Relaxed structures: Ccce AuSn4(110) on F-43m BeTe(110)

3 cells of AuSn4(110) on 6 of BeTe(110), with [1-10] along [1-1-2]; the film is strained by +2.5% and +0.0% in the plane and −1.3% along its normal. The learned potential PET-MAD placed the film on the substrate, for up to three pairs of terminations. DFT then relaxed up to 6 Å on each side of the interface, with the rest of the substrate held and the rest of the film rigid, and the same atoms of each slab alone.

The interface (15 Au, 60 Be, 60 Sn and 60 Te atoms), relaxed in r2SCAN+rVV10:
195
Lattice="3.9915 5.6448 0 -15.966 11.2897 0 0 0 48" pbc="T T F"
Te 0.005 1.301 7.425
Te -7.978 6.946 7.425
Te -3.986 6.946 7.425
Te 0.005 6.946 7.425
Te -11.969 12.591 7.425
Te -7.978 12.591 7.425
Be -1.99 2.413 8.066
Be -9.974 8.058 8.066
Be -5.982 8.058 8.066
Be -1.99 8.058 8.066
Be -13.965 13.702 8.066
Be -9.974 13.702 8.066
Be 0.002 0.013 9.507
Be -7.981 5.658 9.507
Be -3.989 5.658 9.507
Be 0.002 5.658 9.507
Be -11.972 11.303 9.507
Be -7.981 11.303 9.507
Te -5.985 4.237 9.589
Te -1.993 4.237 9.589
Te 1.998 4.237 9.589
Te -13.968 9.882 9.589
Te -9.976 9.882 9.589
Te -5.985 9.882 9.589
Te 0.002 1.399 11.554
Be -1.994 2.812 11.58
Te -7.981 7.044 11.554
Te -3.989 7.044 11.554
Te 0.002 7.044 11.554
Be -9.977 8.457 11.58
Be -5.985 8.457 11.58
Be -1.994 8.457 11.58
Te -11.972 12.689 11.554
Te -7.981 12.689 11.554
Be -13.968 14.102 11.58
Be -9.977 14.102 11.58
Be 0 0 13.55
Te -5.987 4.234 13.55
Te -1.996 4.234 13.55
Te 1.996 4.234 13.55
Be -7.983 5.645 13.55
Be -3.991 5.645 13.55
Be 0 5.645 13.55
Te -13.97 9.879 13.55
Te -9.979 9.879 13.55
Te -5.987 9.879 13.55
Be -11.974 11.29 13.55
Be -7.983 11.29 13.55
Te 0 1.411 15.546
Be -1.996 2.822 15.546
Be 1.996 2.822 15.546
Te -7.983 7.056 15.546
Te -3.991 7.056 15.546
Te 0 7.056 15.546
Be -9.979 8.467 15.546
Be -5.987 8.467 15.546
Be -1.996 8.467 15.546
Te -11.974 12.701 15.546
Te -7.983 12.701 15.546
Be -9.979 14.112 15.546
Be 0 0 17.542
Te -5.987 4.234 17.542
Te -1.996 4.234 17.542
Te 1.996 4.234 17.542
Be -7.983 5.645 17.542
Be -3.991 5.645 17.542
Be 0 5.645 17.542
Te -13.97 9.879 17.542
Te -9.979 9.879 17.542
Te -5.987 9.879 17.542
Be -11.974 11.29 17.542
Be -7.983 11.29 17.542
Te 0 1.411 19.538
Be -1.996 2.822 19.538
Be 1.996 2.822 19.538
Te -7.983 7.056 19.538
Te -3.991 7.056 19.538
Te 0 7.056 19.538
Be -9.979 8.467 19.538
Be -5.987 8.467 19.538
Be -1.996 8.467 19.538
Te -11.974 12.701 19.538
Te -7.983 12.701 19.538
Be -9.979 14.112 19.538
Te -1.997 4.236 21.517
Te 1.987 4.239 21.513
Te -5.991 4.262 21.526
Be -0.006 5.646 21.514
Be 3.989 5.642 21.535
Be -3.986 5.657 21.521
Te -9.966 9.902 21.511
Te -5.998 9.882 21.502
Be -11.982 11.28 21.543
Be -7.969 11.304 21.519
Te -9.991 15.518 21.522
Be -8.004 5.663 21.567
Te -0.006 1.398 23.549
Be -1.975 2.805 23.483
Te -3.995 7.109 23.471
Te -0.021 7.118 23.508
Be -9.937 8.506 23.495
Be -6.025 8.451 23.456
Be -2.031 8.537 23.535
Te -7.941 12.764 23.483
Be -13.978 14.083 23.462
Be -9.99 14.059 23.467
Te -8.006 7.04 23.605
Te -12.008 12.674 23.569
Be -0.025 5.395 25.117
Be -7.886 11.232 25.317
Te -2.046 4.25 25.438
Te 1.973 4.2 25.44
Be -3.998 5.701 25.404
Te -9.978 10.008 25.423
Te -5.999 4.343 25.515
Te -5.987 9.74 25.46
Te -10.065 15.378 25.509
Be -11.985 16.829 25.47
Be -12.099 11.222 25.566
Be -4.131 11.286 25.713
Sn -3.695 6.762 27.649
Sn -8.394 9.311 27.839
Sn -7.18 12.178 27.756
Sn 0.183 0.758 27.913
Au -2.446 3.153 27.926
Au -8.347 6.567 27.875
Sn -1.22 8.347 27.944
Au -12.798 11.136 27.862
Sn -13.094 13.805 27.864
Sn -9.432 14.058 28.673
Sn -4.25 9.599 28.79
Sn 1.179 6.268 28.906
Sn 0.05 3.527 29.019
Sn -10.79 10.066 29.432
Sn -5.983 6.496 29.486
Sn -3.255 4.702 30.058
Sn -13.839 11.658 30.493
Au -1.998 9.448 30.566
Sn -6.608 10.331 30.585
Au -7.436 13.04 30.565
Sn -11.798 14.261 30.629
Au 3.282 5.692 30.662
Sn -8.543 7.861 30.705
Sn -1.133 6.755 30.785
Sn -4.362 8.005 31.699
Sn -9.767 11.748 31.694
Sn 1.013 4.233 31.772
Sn -2.07 2.075 32.065
Sn -12.606 9.416 32.184
Sn -7.313 5.616 32.34
Sn -0.97 9.034 33.24
Sn -6.292 12.797 33.24
Sn -11.614 16.56 33.24
Au -0.298 6.206 33.413
Au -5.62 9.969 33.413
Au -10.942 13.732 33.413
Sn -3.187 5.894 33.599
Sn -8.509 9.658 33.599
Sn -13.831 13.421 33.599
Sn -0.846 3.591 34.544
Sn -6.168 7.354 34.544
Sn -11.49 11.118 34.544
Sn 1.975 5.629 35.104
Sn -3.347 9.392 35.104
Sn -8.669 13.155 35.104
Sn -1.014 7.099 36.185
Sn -6.337 10.862 36.185
Sn -11.658 14.625 36.185
Au 1.463 3.068 36.265
Au -3.859 6.831 36.265
Au -9.181 10.594 36.265
Sn -3.318 3.996 36.381
Sn -8.64 7.759 36.381
Sn -13.962 11.522 36.381
Sn -0.785 1.602 37.266
Sn -6.107 5.365 37.266
Sn -11.429 9.129 37.266
Sn 0.356 5.062 38.018
Sn -4.966 8.825 38.018
Sn -10.288 12.589 38.018
Au -2.042 3.712 38.864
Au -7.364 7.475 38.864
Au -12.686 11.239 38.864
Sn -2.818 6.418 38.973
Sn -8.141 10.182 38.973
Sn -13.463 13.945 38.973
Sn -0.774 8.725 39.16
Sn -6.096 12.488 39.16
Sn -11.418 16.252 39.16
Sn 2.195 6.685 40.072
Sn -3.127 10.448 40.072
Sn -8.449 14.212 40.072
Sn 0.128 3.542 40.685
Sn -5.194 7.305 40.685
Sn -10.516 11.068 40.685

The strained slab of Ccce AuSn4(110) alone (15 Au and 60 Sn atoms), relaxed in r2SCAN+rVV10:
75
Lattice="3.9915 5.6448 0 -15.966 11.2897 0 0 0 26.88" pbc="T T F"
Sn -2.817 5.536 7.032
Sn -8.139 9.309 7.031
Sn -13.433 13.073 7.029
Sn -1.395 8.308 7.135
Sn -6.723 12.077 7.14
Sn -12.035 15.856 7.131
Au -2.658 2.81 7.58
Au -7.988 6.586 7.584
Au -13.304 10.351 7.592
Sn 1.205 5.71 7.882
Sn -4.115 9.485 7.888
Sn -9.436 13.249 7.885
Sn -0.045 2.529 8.332
Sn -5.388 6.255 8.36
Sn -10.702 10.036 8.364
Sn -1.188 6.554 9.785
Sn -6.505 10.322 9.782
Sn -11.82 14.092 9.775
Sn -3.257 4.299 9.919
Au 3.252 5.581 9.876
Sn -8.579 8.074 9.924
Au -2.067 9.348 9.877
Sn -13.913 11.857 9.922
Au -7.39 13.118 9.882
Sn 0.88 4.19 10.795
Sn -4.441 7.957 10.791
Sn -9.758 11.721 10.8
Sn -1.98 1.923 11.46
Sn -7.302 5.691 11.466
Sn -12.63 9.467 11.456
Sn -0.933 9.062 12.469
Sn -6.254 12.825 12.469
Sn -11.576 16.588 12.469
Au -0.26 6.234 12.641
Au -5.582 9.997 12.641
Au -10.904 13.761 12.641
Sn -3.149 5.923 12.828
Sn -8.471 9.686 12.828
Sn -13.793 13.449 12.828
Sn -0.808 3.619 13.773
Sn -6.13 7.383 13.773
Sn -11.452 11.146 13.773
Sn 2.013 5.657 14.332
Sn -3.309 9.42 14.332
Sn -8.631 13.184 14.332
Sn -0.976 7.127 15.413
Sn -6.298 10.89 15.413
Sn -11.62 14.653 15.413
Au 1.501 3.096 15.494
Au -3.821 6.859 15.494
Au -9.143 10.622 15.494
Sn -3.28 4.024 15.61
Sn -8.602 7.787 15.61
Sn -13.924 11.55 15.61
Sn -0.747 1.63 16.495
Sn -6.069 5.394 16.495
Sn -11.391 9.157 16.495
Sn 0.394 5.09 17.247
Sn -4.928 8.854 17.247
Sn -10.25 12.617 17.247
Au -2.004 3.74 18.093
Au -7.326 7.503 18.093
Au -12.648 11.267 18.093
Sn -2.78 6.447 18.202
Sn -8.103 10.21 18.202
Sn -13.425 13.973 18.202
Sn -0.736 8.753 18.389
Sn -6.058 12.517 18.389
Sn -11.38 16.28 18.389
Sn 2.233 6.713 19.301
Sn -3.089 10.477 19.301
Sn -8.411 14.24 19.301
Sn 0.166 3.57 19.913
Sn -5.156 7.333 19.913
Sn -10.478 11.097 19.913

The interface (15 Au, 60 Be, 60 Sn and 60 Te atoms), relaxed in r2SCAN+rVV10:
195
Lattice="3.9915 5.6448 0 -15.966 11.2897 0 0 0 48" pbc="T T F"
Te 0.005 1.301 7.133
Te -7.978 6.946 7.133
Te -3.986 6.946 7.133
Te 0.005 6.946 7.133
Te -11.969 12.591 7.133
Te -7.978 12.591 7.133
Be -1.99 2.413 7.774
Be -9.974 8.058 7.774
Be -5.982 8.058 7.774
Be -1.99 8.058 7.774
Be -13.965 13.702 7.774
Be -9.974 13.702 7.774
Be 0.002 0.013 9.214
Be -7.981 5.658 9.214
Be -3.989 5.658 9.214
Be 0.002 5.658 9.214
Be -11.972 11.303 9.214
Be -7.981 11.303 9.214
Te -5.985 4.237 9.297
Te -1.993 4.237 9.297
Te 1.998 4.237 9.297
Te -13.968 9.882 9.297
Te -9.976 9.882 9.297
Te -5.985 9.882 9.297
Te 0.002 1.399 11.261
Be -1.994 2.812 11.287
Te -7.981 7.044 11.261
Te -3.989 7.044 11.261
Te 0.002 7.044 11.261
Be -9.977 8.457 11.287
Be -5.985 8.457 11.287
Be -1.994 8.457 11.287
Te -11.972 12.689 11.261
Te -7.981 12.689 11.261
Be -13.968 14.102 11.287
Be -9.977 14.102 11.287
Be 0 0 13.258
Te -5.987 4.234 13.258
Te -1.996 4.234 13.258
Te 1.996 4.234 13.258
Be -7.983 5.645 13.258
Be -3.991 5.645 13.258
Be 0 5.645 13.258
Te -13.97 9.879 13.258
Te -9.979 9.879 13.258
Te -5.987 9.879 13.258
Be -11.974 11.29 13.258
Be -7.983 11.29 13.258
Te 0 1.411 15.253
Be -1.996 2.822 15.253
Be 1.996 2.822 15.253
Te -7.983 7.056 15.253
Te -3.991 7.056 15.253
Te 0 7.056 15.253
Be -9.979 8.467 15.253
Be -5.987 8.467 15.253
Be -1.996 8.467 15.253
Te -11.974 12.701 15.253
Te -7.983 12.701 15.253
Be -9.979 14.112 15.253
Be 0 0 17.249
Te -5.987 4.234 17.249
Te -1.996 4.234 17.249
Te 1.996 4.234 17.249
Be -7.983 5.645 17.249
Be -3.991 5.645 17.249
Be 0 5.645 17.249
Te -13.97 9.879 17.249
Te -9.979 9.879 17.249
Te -5.987 9.879 17.249
Be -11.974 11.29 17.249
Be -7.983 11.29 17.249
Te 0 1.411 19.245
Be -1.996 2.822 19.245
Be 1.996 2.822 19.245
Te -7.983 7.056 19.245
Te -3.991 7.056 19.245
Te 0 7.056 19.245
Be -9.979 8.467 19.245
Be -5.987 8.467 19.245
Be -1.996 8.467 19.245
Te -11.974 12.701 19.245
Te -7.983 12.701 19.245
Be -9.979 14.112 19.245
Te 1.985 4.239 21.221
Be -7.967 5.646 21.221
Be -3.993 5.644 21.234
Be 3.988 5.64 21.216
Te -9.979 9.878 21.223
Te -5.976 9.891 21.238
Te -1.993 9.867 21.242
Be -11.978 11.278 21.211
Be -7.981 11.288 21.225
Te -9.984 15.52 21.233
Te -2.006 4.225 21.259
Be -0.013 5.65 21.259
Te -0.004 1.431 23.207
Te -7.961 7.089 23.181
Te -4.003 7.075 23.249
Be -1.987 8.444 23.232
Be -9.967 8.463 23.207
Te -11.974 12.689 23.18
Te -7.99 12.727 23.215
Be -13.952 14.084 23.178
Be -10 14.126 23.244
Be -2.024 2.833 23.286
Te -0.008 7.035 23.29
Be -5.987 8.533 23.263
Be -11.93 16.562 24.738
Be -3.94 5.302 24.845
Be -7.986 11.046 24.896
Be -12.019 11.21 25.076
Te 2.002 4.147 25.2
Be -0.015 5.511 25.203
Be -7.888 5.724 25.172
Te -10.008 9.834 25.211
Te -2.016 9.831 25.24
Te -5.95 9.923 25.321
Te -9.972 15.391 25.328
Te -1.988 4.103 25.376
Sn -7.189 7.407 26.987
Sn -12.188 12.434 27.275
Sn 0.036 6.52 27.625
Sn -2.441 8.122 27.959
Sn -9.577 8.682 28.133
Sn -12.818 15.391 28.23
Sn -7.567 11.864 28.299
Sn -14.917 12.366 28.488
Sn -4.373 4.597 28.577
Au -5.007 7.306 28.619
Au 0.404 3.803 28.785
Au -10.263 11.232 28.888
Sn -2.049 2.547 29.245
Sn -12.852 10.014 29.397
Sn -7.536 5.984 29.601
Sn -6.168 9.573 29.764
Sn -11.336 13.404 30.164
Sn -0.943 5.748 30.31
Sn -3.72 7.127 31.063
Sn -11.173 7.962 31.055
Sn -0.658 0.539 31.244
Sn 1.84 3.492 31.205
Sn -8.791 10.91 31.233
Au -13.724 11.953 31.248
Au -3.19 4.246 31.275
Au -8.315 8.08 31.293
Sn -2.045 9.658 31.313
Sn 0.432 7.339 32.42
Sn -4.962 11.025 32.351
Sn -10.16 15.02 32.432
Sn -0.792 3.785 32.967
Sn -6.114 7.548 32.967
Sn -11.436 11.311 32.967
Sn -3.769 5.24 33.922
Sn -9.091 9.003 33.922
Sn -14.413 12.766 33.922
Au -1.343 1.172 34.1
Au -6.665 4.935 34.1
Au -11.987 8.698 34.1
Sn -1.998 7.749 34.271
Sn -7.32 11.513 34.271
Sn -12.642 15.276 34.271
Sn 0.377 5.415 35.24
Sn -4.945 9.178 35.24
Sn -10.267 12.941 35.24
Sn -2.615 3.096 35.805
Sn -7.937 6.859 35.805
Sn -13.259 10.623 35.805
Sn -0.311 0.831 36.809
Sn -5.633 4.594 36.809
Sn -10.955 8.357 36.809
Au -0.898 7.431 36.855
Au -6.22 11.194 36.855
Au -11.542 14.957 36.855
Sn 1.619 3.18 37.045
Sn -3.704 6.944 37.045
Sn -9.025 10.707 37.045
Sn -1.523 4.821 38.08
Sn -6.845 8.584 38.08
Sn -12.167 12.347 38.08
Sn 1.246 7.225 38.77
Sn -4.076 10.988 38.77
Sn -9.398 14.751 38.77
Au 0.961 4.493 39.413
Au -4.361 8.256 39.413
Au -9.683 12.019 39.413
Sn -1.543 8.437 39.564
Sn -6.865 12.2 39.564
Sn -12.187 15.963 39.564
Sn -3.869 5.546 39.929
Sn -9.191 9.309 39.929
Sn -14.513 13.073 39.929
Sn -0.953 5.758 40.988
Sn -6.275 9.521 40.988
Sn -11.597 13.284 40.988

The strained slab of Ccce AuSn4(110) alone (15 Au and 60 Sn atoms), relaxed in r2SCAN+rVV10:
75
Lattice="3.9915 5.6448 0 -15.966 11.2897 0 0 0 26.88" pbc="T T F"
Sn -6.753 8.753 6.483
Sn -12.038 12.602 6.51
Sn 0.139 6.296 6.967
Sn -7.497 11.595 7.543
Sn -12.746 15.407 7.578
Sn -2.221 8.006 7.718
Sn -4.182 4.688 7.817
Sn -9.488 8.491 7.805
Sn -14.758 12.291 7.831
Au 0.468 3.702 8.095
Au -4.908 7.394 8.063
Au -10.23 11.191 8.066
Sn -2.01 2.523 8.568
Sn -7.454 6.275 8.683
Sn -12.74 10.031 8.759
Sn -6.075 9.601 9.403
Sn -11.365 13.36 9.452
Sn -0.814 5.754 9.688
Sn 1.899 3.478 10.526
Sn -1.95 9.789 10.453
Sn -8.805 10.981 10.485
Sn -0.614 0.517 10.613
Au -3.089 4.29 10.599
Sn -3.582 7.149 10.552
Sn -11.235 7.984 10.586
Au -8.349 8.134 10.631
Au -13.689 11.921 10.636
Sn -4.857 11.202 11.749
Sn 0.455 7.438 11.795
Sn -10.173 14.993 11.764
Sn -0.762 3.812 12.319
Sn -6.084 7.575 12.319
Sn -11.406 11.339 12.319
Sn -3.738 5.267 13.274
Sn -9.06 9.03 13.274
Sn -14.382 12.793 13.274
Au -1.312 1.199 13.453
Au -6.634 4.962 13.453
Au -11.956 8.725 13.453
Sn -1.968 7.777 13.624
Sn -7.29 11.54 13.624
Sn -12.612 15.303 13.624
Sn 0.407 5.442 14.593
Sn -4.915 9.206 14.593
Sn -10.237 12.969 14.593
Sn -2.585 3.123 15.158
Sn -7.907 6.887 15.158
Sn -13.229 10.65 15.158
Sn -0.28 0.858 16.162
Sn -5.602 4.622 16.162
Au -0.867 7.458 16.207
Sn -10.924 8.385 16.162
Au -6.189 11.221 16.207
Au -11.511 14.984 16.207
Sn 1.649 3.208 16.397
Sn -3.673 6.971 16.397
Sn -8.995 10.734 16.397
Sn -1.493 4.848 17.432
Sn -6.815 8.611 17.432
Sn -12.137 12.374 17.432
Sn 1.276 7.252 18.123
Sn -4.046 11.016 18.123
Sn -9.368 14.779 18.123
Au 0.992 4.52 18.766
Au -4.33 8.283 18.766
Au -9.652 12.046 18.766
Sn -1.512 8.464 18.916
Sn -6.834 12.227 18.916
Sn -12.156 15.99 18.916
Sn -3.839 5.574 19.281
Sn -9.161 9.337 19.281
Sn -14.483 13.1 19.281
Sn -0.923 5.785 20.341
Sn -6.245 9.549 20.341
Sn -11.567 13.312 20.341

The interface (15 Au, 60 Be, 60 Sn and 60 Te atoms), relaxed in r2SCAN+rVV10:
195
Lattice="3.9915 5.6448 0 -15.966 11.2897 0 0 0 46.08" pbc="T T F"
Te 0.005 1.301 6.522
Te -7.978 6.946 6.522
Te -3.986 6.946 6.522
Te 0.005 6.946 6.522
Te -11.969 12.591 6.522
Te -7.978 12.591 6.522
Be -1.99 2.413 7.163
Be -9.974 8.058 7.163
Be -5.982 8.058 7.163
Be -1.99 8.058 7.163
Be -13.965 13.702 7.163
Be -9.974 13.702 7.163
Be 0.002 0.013 8.604
Be -7.981 5.658 8.604
Be -3.989 5.658 8.604
Be 0.002 5.658 8.604
Be -11.972 11.303 8.604
Be -7.981 11.303 8.604
Te -5.985 4.237 8.686
Te -1.993 4.237 8.686
Te 1.998 4.237 8.686
Te -13.968 9.882 8.686
Te -9.976 9.882 8.686
Te -5.985 9.882 8.686
Te 0.002 1.399 10.65
Be -1.994 2.812 10.677
Te -7.981 7.044 10.65
Te -3.989 7.044 10.65
Te 0.002 7.044 10.65
Be -9.977 8.457 10.677
Be -5.985 8.457 10.677
Be -1.994 8.457 10.677
Te -11.972 12.689 10.65
Te -7.981 12.689 10.65
Be -13.968 14.102 10.677
Be -9.977 14.102 10.677
Be 0 0 12.647
Te -5.987 4.234 12.647
Te -1.996 4.234 12.647
Te 1.996 4.234 12.647
Be -7.983 5.645 12.647
Be -3.991 5.645 12.647
Be 0 5.645 12.647
Te -13.97 9.879 12.647
Te -9.979 9.879 12.647
Te -5.987 9.879 12.647
Be -11.974 11.29 12.647
Be -7.983 11.29 12.647
Te 0 1.411 14.643
Be -1.996 2.822 14.643
Be 1.996 2.822 14.643
Te -7.983 7.056 14.643
Te -3.991 7.056 14.643
Te 0 7.056 14.643
Be -9.979 8.467 14.643
Be -5.987 8.467 14.643
Be -1.996 8.467 14.643
Te -11.974 12.701 14.643
Te -7.983 12.701 14.643
Be -9.979 14.112 14.643
Be 0 0 16.639
Te -5.987 4.234 16.639
Te -1.996 4.234 16.639
Te 1.996 4.234 16.639
Be -7.983 5.645 16.639
Be -3.991 5.645 16.639
Be 0 5.645 16.639
Te -13.97 9.879 16.639
Te -9.979 9.879 16.639
Te -5.987 9.879 16.639
Be -11.974 11.29 16.639
Be -7.983 11.29 16.639
Te 0 1.411 18.634
Be -1.996 2.822 18.634
Be 1.996 2.822 18.634
Te -7.983 7.056 18.634
Te -3.991 7.056 18.634
Te 0 7.056 18.634
Be -9.979 8.467 18.634
Be -5.987 8.467 18.634
Be -1.996 8.467 18.634
Te -11.974 12.701 18.634
Te -7.983 12.701 18.634
Be -9.979 14.112 18.634
Te -2.006 4.238 20.619
Te 2.001 4.241 20.608
Be -7.986 5.647 20.635
Be -4.027 5.629 20.625
Be 0.007 5.628 20.588
Te -13.959 9.886 20.626
Te -9.966 9.897 20.591
Te -5.99 9.88 20.636
Te -2.021 9.853 20.623
Be -15.957 11.293 20.622
Be -11.966 11.296 20.608
Be -7.967 11.308 20.649
Be -9.951 8.464 22.539
Te 0.019 1.411 22.61
Be -1.97 2.777 22.57
Be 1.97 2.878 22.621
Te -4.058 7.011 22.631
Te -7.976 7.051 22.644
Te 0.005 7.067 22.564
Be -2.055 8.385 22.574
Be -6.008 8.476 22.637
Te -11.974 12.785 22.573
Be -9.927 14.13 22.624
Te -7.952 12.726 22.659
Be -12.036 11.045 24.149
Be 0.065 5.344 24.169
Te -9.935 9.995 24.431
Te -2.024 4.251 24.532
Be -4.136 5.485 24.518
Be -3.949 11.166 24.546
Te -2.058 9.639 24.613
Te -6.017 9.918 24.622
Be -11.972 16.899 24.559
Te 2.026 4.158 24.685
Te -9.987 15.486 24.665
Be -7.928 11.454 24.8
Sn -10.098 8.101 26.645
Sn 0.198 1.183 26.759
Au -8.46 12.445 26.85
Sn -4.492 6.099 26.918
Sn -7.572 6.463 26.996
Sn -1.267 3.584 27.318
Sn -5.498 8.953 27.474
Sn -12.444 9.744 27.57
Sn -11.117 12.418 27.601
Sn 0.264 6.066 27.704
Au -2.451 9.638 27.719
Au 2.759 5.011 28.158
Sn -8.319 10.109 28.436
Sn -13.732 13.659 28.494
Sn -3.875 3.404 28.594
Sn -2.662 7.108 28.91
Sn -10.78 15.849 29.249
Sn -5.465 12.139 29.34
Sn -8.532 13.362 29.97
Au -6.137 9.533 30.386
Sn -3.276 10.077 30.371
Sn -10.674 10.432 30.381
Au -11.403 13.272 30.412
Sn -0.037 2.967 30.515
Au -0.818 5.718 30.483
Sn 1.972 6.31 30.474
Sn -5.287 6.815 30.516
Sn -3.156 4.346 31.385
Sn -13.733 11.996 31.379
Sn -8.331 8.189 31.498
Sn -2.037 7.772 32.086
Sn -7.359 11.536 32.086
Sn -12.681 15.299 32.086
Sn 0.327 5.451 33.041
Sn -4.995 9.214 33.041
Sn -10.317 12.977 33.041
Au 1.005 2.619 33.22
Au -4.317 6.382 33.22
Au -9.639 10.145 33.22
Sn -1.889 2.312 33.391
Sn -7.211 6.075 33.391
Sn -12.533 9.839 33.391
Sn -4.881 3.773 34.36
Sn -10.203 7.536 34.36
Sn -15.525 11.299 34.36
Sn -2.079 5.772 34.864
Sn -7.401 9.536 34.864
Sn -12.723 13.299 34.864
Au -2.54 3.26 36.035
Au -7.862 7.024 36.035
Au -13.184 10.787 36.035
Sn 0.357 3.401 36.06
Sn 1.89 6.024 36.068
Sn -4.965 7.164 36.06
Sn -3.432 9.787 36.068
Sn -10.287 10.927 36.06
Sn -8.754 13.55 36.068
Sn -0.804 7.402 36.961
Sn -6.126 11.165 36.961
Sn -11.448 14.928 36.961
Sn -3.674 5.075 37.994
Sn -8.996 8.838 37.994
Sn -14.318 12.601 37.994
Au 3.236 5.703 38.531
Au -2.086 9.466 38.531
Au -7.408 13.23 38.531
Sn -1.407 2.783 38.663
Sn -6.729 6.546 38.663
Sn -12.051 10.31 38.663
Sn 0.527 5.177 38.882
Sn -4.795 8.94 38.882
Sn -10.117 12.704 38.882
Sn -1.889 6.889 39.691
Sn -7.211 10.652 39.691
Sn -12.533 14.415 39.691

The strained slab of Ccce AuSn4(110) alone (15 Au and 60 Sn atoms), relaxed in r2SCAN+rVV10:
75
Lattice="3.9915 5.6448 0 -15.966 11.2897 0 0 0 26.88" pbc="T T F"
Sn -3.924 3.911 6.939
Sn -9.246 7.675 6.939
Sn -14.569 11.439 6.939
Sn -1.485 2.319 7.694
Sn -6.807 6.082 7.694
Sn -12.129 9.846 7.694
Sn 0.042 5.014 7.805
Sn -5.28 8.777 7.805
Sn -10.602 12.54 7.805
Au 2.816 5.212 8.104
Au -2.506 8.975 8.104
Au -7.828 12.739 8.104
Sn -2.804 6.257 8.534
Sn -8.126 10.02 8.534
Sn -13.448 13.784 8.534
Sn -0.133 8.403 9.652
Sn -5.455 12.166 9.651
Sn -10.776 15.929 9.651
Sn 0.087 3.063 10.443
Sn -5.235 6.826 10.443
Sn -10.557 10.59 10.443
Au -0.796 5.776 10.555
Sn 2.076 6.371 10.613
Au -6.119 9.54 10.555
Sn -3.246 10.134 10.613
Au -11.441 13.303 10.556
Sn -8.568 13.897 10.612
Sn -2.993 4.496 11.754
Sn -8.315 8.259 11.754
Sn -13.637 12.022 11.754
Sn -2.029 7.802 12.311
Sn -7.351 11.566 12.311
Sn -12.673 15.329 12.311
Sn 0.335 5.481 13.266
Sn -4.987 9.244 13.266
Sn -10.309 13.008 13.266
Au 1.013 2.649 13.445
Au -4.309 6.412 13.445
Au -9.632 10.175 13.445
Sn -1.881 2.342 13.616
Sn -7.203 6.105 13.616
Sn -12.525 9.869 13.616
Sn -4.873 3.803 14.585
Sn -10.195 7.566 14.585
Sn -15.518 11.329 14.585
Sn -2.071 5.802 15.089
Sn -7.393 9.566 15.089
Sn -12.715 13.329 15.089
Au -2.532 3.291 16.259
Sn 0.365 3.431 16.285
Sn 1.897 6.054 16.292
Au -7.854 7.054 16.259
Sn -4.957 7.194 16.285
Sn -3.424 9.817 16.292
Au -13.176 10.817 16.259
Sn -10.279 10.957 16.285
Sn -8.746 13.581 16.292
Sn -0.796 7.432 17.186
Sn -6.118 11.195 17.186
Sn -11.44 14.958 17.186
Sn -3.666 5.105 18.219
Sn -8.988 8.868 18.219
Sn -14.31 12.631 18.219
Au 3.244 5.733 18.755
Au -2.078 9.497 18.755
Au -7.4 13.26 18.755
Sn -1.399 2.813 18.887
Sn -6.721 6.577 18.887
Sn -12.043 10.34 18.887
Sn 0.535 5.207 19.107
Sn -4.787 8.97 19.107
Sn -10.109 12.734 19.107
Sn -1.881 6.919 19.916
Sn -7.203 10.682 19.916
Sn -12.525 14.446 19.916
